Relaxed point defects in LiAlGeSe4 (I-4)

Each is one defect in a periodic cell, named by the atoms that it adds and removes. Nearby atoms may have rearranged, and its site needn't be the most stable one. Unless it was free, the lattice is the bulk crystal's, which may come from another functional.

Al in place of one Ge atom (Al17Ge15Li16Se64, charge -1), relaxed in r2SCAN+rVV10:
112
Lattice="0 -11.8249 -9.9613 -11.8249 0 -9.9613 11.8249 0 -9.9613" pbc="T T T"
Se -1.4 -10.397 -26.219
Al -0.059 -11.804 -24.922
Li -2.924 -8.908 -24.919
Se -4.475 -10.449 -23.584
Se 1.438 -10.45 -23.61
Se -1.438 -7.286 -23.613
Ge 2.945 -11.816 -22.418
Ge -2.943 -5.918 -22.422
Se -7.466 -10.293 -21.276
Se -1.579 -10.31 -21.234
Se 4.336 -10.31 -21.23
Se -4.335 -7.422 -21.229
Se 1.578 -7.42 -21.232
Se -1.574 -4.396 -21.229
Li -11.784 -11.791 -19.897
Li -5.929 -11.807 -19.921
Li -0.004 -11.823 -19.925
Li 5.913 -11.82 -19.92
Al -8.888 -8.925 -19.904
Al -2.96 -8.873 -19.922
Al 2.959 -8.861 -19.923
Li 0.002 -5.91 -19.924
Al -2.953 -2.951 -19.919
Se -10.293 -10.265 -18.604
Se -4.391 -10.259 -18.604
Se 1.515 -10.25 -18.615
Se 7.419 -10.227 -18.64
Se -7.42 -7.504 -18.638
Se -1.516 -7.484 -18.612
Se 4.388 -7.473 -18.604
Se -4.399 -4.338 -18.614
Se 1.515 -4.338 -18.613
Se -1.505 -1.565 -18.619
Al -11.823 -8.866 -17.428
Ge -5.915 -8.867 -17.433
Ge 0 -8.868 -17.431
Ge 5.912 -8.866 -17.435
Ge -5.913 -2.955 -17.426
Ge -0.004 -2.956 -17.426
Se 1.384 -7.353 -16.252
Se -10.422 -7.333 -16.258
Se -4.528 -7.35 -16.251
Se -7.307 -4.473 -16.26
Se -1.396 -4.479 -16.256
Se 4.529 -4.468 -16.25
Se -4.519 -1.435 -16.264
Se -7.304 -10.367 -16.238
Se -1.385 -10.38 -16.249
Se 4.527 -10.382 -16.249
Se 7.304 -7.365 -16.246
Se 1.361 -1.45 -16.226
Li -8.901 -8.823 -14.952
Al -11.764 -5.929 -14.96
Al -5.916 -11.819 -14.945
Li -2.957 -8.862 -14.934
Li 2.956 -8.87 -14.934
Al -5.917 -5.907 -14.944
Al -0.004 -5.909 -14.941
Al 5.918 -5.915 -14.948
Li -8.884 -2.967 -14.936
Li 2.953 -2.953 -14.938
Li 8.871 -2.954 -14.935
Li -2.943 -2.94 -14.936
Se -4.472 -10.439 -13.634
Se 1.442 -10.444 -13.629
Se -7.352 -7.28 -13.621
Se -1.444 -7.288 -13.629
Se 4.473 -7.292 -13.637
Se -10.4 -4.505 -13.586
Se -4.472 -4.516 -13.647
Se 1.444 -4.533 -13.633
Se 7.353 -4.53 -13.631
Se -7.355 -1.39 -13.649
Se -1.427 -1.401 -13.588
Se 4.47 -1.379 -13.632
Ge -2.972 -5.907 -12.451
Ge -8.854 0.001 -12.451
Ge -2.951 -11.808 -12.44
Ge -8.867 -5.891 -12.446
Ge 2.952 -5.924 -12.441
Ge -2.96 -0.014 -12.448
Se -1.58 -10.305 -11.251
Se -4.36 -7.439 -11.312
Se 1.581 -7.427 -11.25
Se -7.474 -4.393 -11.252
Se -1.582 -4.392 -11.28
Se 4.338 -4.395 -11.273
Se -10.243 -1.513 -11.276
Se -4.352 -1.512 -11.251
Se 1.575 -1.512 -11.263
Se 7.487 -1.511 -11.27
Li -5.898 -5.924 -9.96
Li 5.91 -5.913 -9.961
Al -2.958 -2.958 -9.958
Al 2.952 -2.96 -9.956
Al -8.866 -2.948 -9.956
Al -2.935 -8.806 -9.941
Li -0.045 -5.939 -9.939
Se 1.5 -4.343 -8.659
Se -1.518 -1.568 -8.651
Se -1.53 -7.466 -8.641
Se -4.392 -4.347 -8.64
Se -7.433 -1.559 -8.636
Se 4.397 -1.57 -8.649
Ge -5.911 -2.954 -7.473
Ge -0.001 -2.953 -7.464
Se -1.363 -4.459 -6.26
Se -4.527 -1.439 -6.29
Se 1.394 -1.43 -6.298
Al 0.005 0 -4.98
Al 5.917 -0.001 -4.984
Se -1.445 -1.374 -3.672
